Relaxed structures from a DFT study of gaseous SBr; name: sulfur monobromide

They can include metastable forms and fragments. An ion may have rearranged or come apart. Learned potentials proposed many of the starting structures.

The neutral form of SBr (1 Br and 1 S atoms, doublet), relaxed in ωB97X-D3(BJ):
2
pbc="F F F"
S 0.084 -0.241 -1.027
Br -0.084 0.241 1.027

The cation of SBr (1 Br and 1 S atoms, charge +1, triplet), relaxed in ωB97X-D3(BJ):
2
pbc="F F F"
S 0.076 -0.25 -0.973
Br -0.076 0.25 0.973

The anion of SBr (1 Br and 1 S atoms, charge -1, singlet), relaxed in ωB97X-D3(BJ):
2
pbc="F F F"
S 0.084 -0.241 -1.087
Br -0.084 0.241 1.087
